Relaxed structures from a DFT study of CH3C adsorbed on Mo/Si-terminated tetragonal MoSi2(110)

They can include metastable forms and reference structures, such as a clean host or a free molecule. Learned potentials proposed many of the starting structures, and made any amorphous part.

A slab (C2H3Mo28Si56), relaxed in rev-vdW-DF2 with the first 42 atoms held:
89
Lattice="12.0174 0 0 -6.0044 10.4182 0 0 0 22.5" pbc="T T F"
Si 10.746 0.245 6
Mo 8.155 0.744 6
Si 5.564 1.243 6
Si 3.021 1.733 6
Mo 0.43 2.232 6
Si 9.857 2.732 6
Si 7.314 3.222 6
Mo 4.723 3.721 6
Si 2.132 4.22 6
Si -0.411 4.71 6
Mo -3.002 5.209 6
Si 6.424 5.708 6
Si 3.881 6.198 6
Mo 1.29 6.697 6
Si -1.301 7.197 6
Si -3.844 7.686 6
Mo 5.583 8.186 6
Si 2.992 8.685 6
Si 0.449 9.175 6
Mo -2.142 9.674 6
Si -4.733 10.173 6
Mo 0 0 8.274
Si 9.426 0.499 8.274
Si 6.884 0.989 8.274
Mo 4.293 1.488 8.274
Si 1.702 1.988 8.274
Si -0.841 2.477 8.274
Mo 8.585 2.977 8.274
Si 5.994 3.476 8.274
Si 3.451 3.966 8.274
Mo 0.86 4.465 8.274
Si -1.731 4.964 8.274
Si 7.744 5.454 8.274
Mo 5.153 5.953 8.274
Si 2.562 6.452 8.274
Si 0.019 6.942 8.274
Mo -2.572 7.441 8.274
Si 6.854 7.941 8.274
Si 4.312 8.431 8.274
Mo 1.721 8.93 8.274
Si -0.871 9.429 8.274
Si -3.413 9.919 8.274
Mo 8.161 0.746 10.539
Mo 0.427 2.234 10.521
Mo 4.719 3.704 10.508
Mo -2.998 5.225 10.508
Mo 1.293 6.696 10.521
Mo 5.576 8.184 10.542
Mo -2.141 9.674 10.509
Si 10.738 0.251 10.581
Si 5.569 1.236 10.576
Si 3.016 1.729 10.561
Si 9.859 2.756 10.561
Si 7.308 3.232 10.558
Si 2.129 4.211 10.565
Si -0.409 4.719 10.565
Si 6.43 5.698 10.558
Si 3.88 6.173 10.561
Si -1.296 7.201 10.56
Si -3.849 7.694 10.578
Si 3 8.678 10.581
Si 0.458 9.175 10.573
Si -4.741 10.174 10.572
Mo 11.974 0.021 12.742
Mo 4.274 1.458 12.713
Mo 8.56 3.034 12.708
Mo 0.861 4.466 12.717
Mo 5.179 5.892 12.708
Mo -2.553 7.472 12.714
Mo 1.765 8.914 12.74
Si 9.397 0.734 12.81
Si 1.666 1.959 12.819
Si -0.82 2.523 12.846
Si 5.962 3.418 12.819
Si 3.476 3.95 12.813
Si -1.756 4.979 12.814
Si 7.777 5.511 12.821
Si 2.541 6.408 12.844
Si 0.054 6.973 12.819
Si 4.344 8.19 12.818
Si -0.856 9.417 12.794
Si -3.428 9.931 12.792
Si 6.888 1.012 12.88
Si 6.85 7.92 12.885
C 3.873 9.673 13.803
C 3.842 9.671 15.332
H 9.722 0.271 15.734
H 3.007 9.061 15.719
H 4.769 9.248 15.751

A slab (C2H3Mo28Si56), relaxed in rev-vdW-DF2 with the first 42 atoms held:
89
Lattice="12.0174 0 0 -6.0044 10.4182 0 0 0 22.5" pbc="T T F"
Si 10.746 0.245 6
Mo 8.155 0.744 6
Si 5.564 1.243 6
Si 3.021 1.733 6
Mo 0.43 2.232 6
Si 9.857 2.732 6
Si 7.314 3.222 6
Mo 4.723 3.721 6
Si 2.132 4.22 6
Si -0.411 4.71 6
Mo -3.002 5.209 6
Si 6.424 5.708 6
Si 3.881 6.198 6
Mo 1.29 6.697 6
Si -1.301 7.197 6
Si -3.844 7.686 6
Mo 5.583 8.186 6
Si 2.992 8.685 6
Si 0.449 9.175 6
Mo -2.142 9.674 6
Si -4.733 10.173 6
Mo 0 0 8.274
Si 9.426 0.499 8.274
Si 6.884 0.989 8.274
Mo 4.293 1.488 8.274
Si 1.702 1.988 8.274
Si -0.841 2.477 8.274
Mo 8.585 2.977 8.274
Si 5.994 3.476 8.274
Si 3.451 3.966 8.274
Mo 0.86 4.465 8.274
Si -1.731 4.964 8.274
Si 7.744 5.454 8.274
Mo 5.153 5.953 8.274
Si 2.562 6.452 8.274
Si 0.019 6.942 8.274
Mo -2.572 7.441 8.274
Si 6.854 7.941 8.274
Si 4.312 8.431 8.274
Mo 1.721 8.93 8.274
Si -0.871 9.429 8.274
Si -3.413 9.919 8.274
Si 10.758 0.242 10.539
Si 5.551 1.246 10.539
Mo 0.429 2.238 10.523
Mo 4.723 3.724 10.519
Mo -3.001 5.218 10.5
Mo 1.29 6.69 10.501
Mo 5.583 8.183 10.518
Mo -2.141 9.668 10.523
Mo 8.155 0.744 10.555
Si 3.014 1.735 10.568
Si 9.857 2.737 10.585
Si 7.314 3.228 10.585
Si 2.133 4.223 10.572
Si -0.415 4.713 10.565
Si 6.428 5.706 10.564
Si 3.878 6.2 10.564
Si -1.297 7.194 10.565
Si -3.845 7.684 10.572
Si 2.991 8.679 10.585
Si 0.449 9.17 10.585
Si -4.726 10.172 10.569
Mo 4.278 1.49 12.712
Mo 8.582 2.955 12.749
Mo 0.858 4.495 12.716
Mo 5.153 5.953 12.711
Mo -2.571 7.411 12.716
Mo 1.725 8.952 12.75
Mo -5.992 10.415 12.712
Si 9.539 0.477 12.813
Si 6.768 1.008 12.813
Si 1.662 2.001 12.842
Si 3.478 3.963 12.828
Si -1.767 4.937 12.795
Si 7.769 5.421 12.795
Si 2.536 6.485 12.796
Si 0.055 6.969 12.796
Si 6.828 7.942 12.826
Si -3.375 9.905 12.841
Si -0.799 2.478 12.863
Si 5.949 3.482 12.855
Si 4.357 8.424 12.852
Si -0.914 9.428 12.86
C 8.156 0.765 14.022
C 8.16 0.784 15.533
H 9.175 0.951 15.931
H 7.512 1.586 15.927
H 1.788 10.253 15.957

A slab (C2H3Mo28Si56), relaxed in rev-vdW-DF2 with the first 42 atoms held:
89
Lattice="12.0174 0 0 -6.0044 10.4182 0 0 0 22.5" pbc="T T F"
Si 10.746 0.245 6
Mo 8.155 0.744 6
Si 5.564 1.243 6
Si 3.021 1.733 6
Mo 0.43 2.232 6
Si 9.857 2.732 6
Si 7.314 3.222 6
Mo 4.723 3.721 6
Si 2.132 4.22 6
Si -0.411 4.71 6
Mo -3.002 5.209 6
Si 6.424 5.708 6
Si 3.881 6.198 6
Mo 1.29 6.697 6
Si -1.301 7.197 6
Si -3.844 7.686 6
Mo 5.583 8.186 6
Si 2.992 8.685 6
Si 0.449 9.175 6
Mo -2.142 9.674 6
Si -4.733 10.173 6
Mo 0 0 8.274
Si 9.426 0.499 8.274
Si 6.884 0.989 8.274
Mo 4.293 1.488 8.274
Si 1.702 1.988 8.274
Si -0.841 2.477 8.274
Mo 8.585 2.977 8.274
Si 5.994 3.476 8.274
Si 3.451 3.966 8.274
Mo 0.86 4.465 8.274
Si -1.731 4.964 8.274
Si 7.744 5.454 8.274
Mo 5.153 5.953 8.274
Si 2.562 6.452 8.274
Si 0.019 6.942 8.274
Mo -2.572 7.441 8.274
Si 6.854 7.941 8.274
Si 4.312 8.431 8.274
Mo 1.721 8.93 8.274
Si -0.871 9.429 8.274
Si -3.413 9.919 8.274
Mo 8.151 0.728 10.508
Mo 0.434 2.249 10.508
Mo 4.726 3.719 10.522
Mo 9.009 5.207 10.541
Mo 1.291 6.697 10.509
Mo 5.589 8.187 10.541
Mo -2.145 9.676 10.521
Si 10.74 0.256 10.557
Si 5.561 1.234 10.565
Si 3.023 1.742 10.565
Si 9.862 2.721 10.558
Si 7.312 3.197 10.56
Si 2.136 4.225 10.561
Si -0.417 4.717 10.577
Si 6.432 5.702 10.58
Si 3.89 6.197 10.573
Si -1.309 7.197 10.572
Si -3.851 7.693 10.581
Si 2.997 8.677 10.577
Si 0.444 9.17 10.56
Si -4.731 10.198 10.561
Mo -0.027 0.059 12.708
Mo 4.292 1.488 12.717
Mo 8.61 2.918 12.708
Mo 0.879 4.495 12.714
Mo 5.198 5.934 12.741
Mo -2.615 7.459 12.741
Mo 1.701 8.9 12.713
Si 9.393 0.442 12.819
Si 6.907 0.973 12.813
Si 1.676 2.002 12.814
Si -0.809 2.536 12.821
Si 5.973 3.429 12.843
Si 3.487 3.995 12.819
Si 7.773 5.217 12.813
Si 2.575 6.439 12.793
Si 0.003 6.954 12.792
Si 6.822 8.179 12.815
Si -0.906 9.399 12.818
Si -3.392 9.962 12.846
Si -1.736 4.942 12.885
Si 4.315 8.453 12.881
C 7.303 6.699 13.803
C 7.286 6.695 15.332
H 7.904 5.877 15.737
H 6.264 6.566 15.727
H -4.348 7.645 15.741
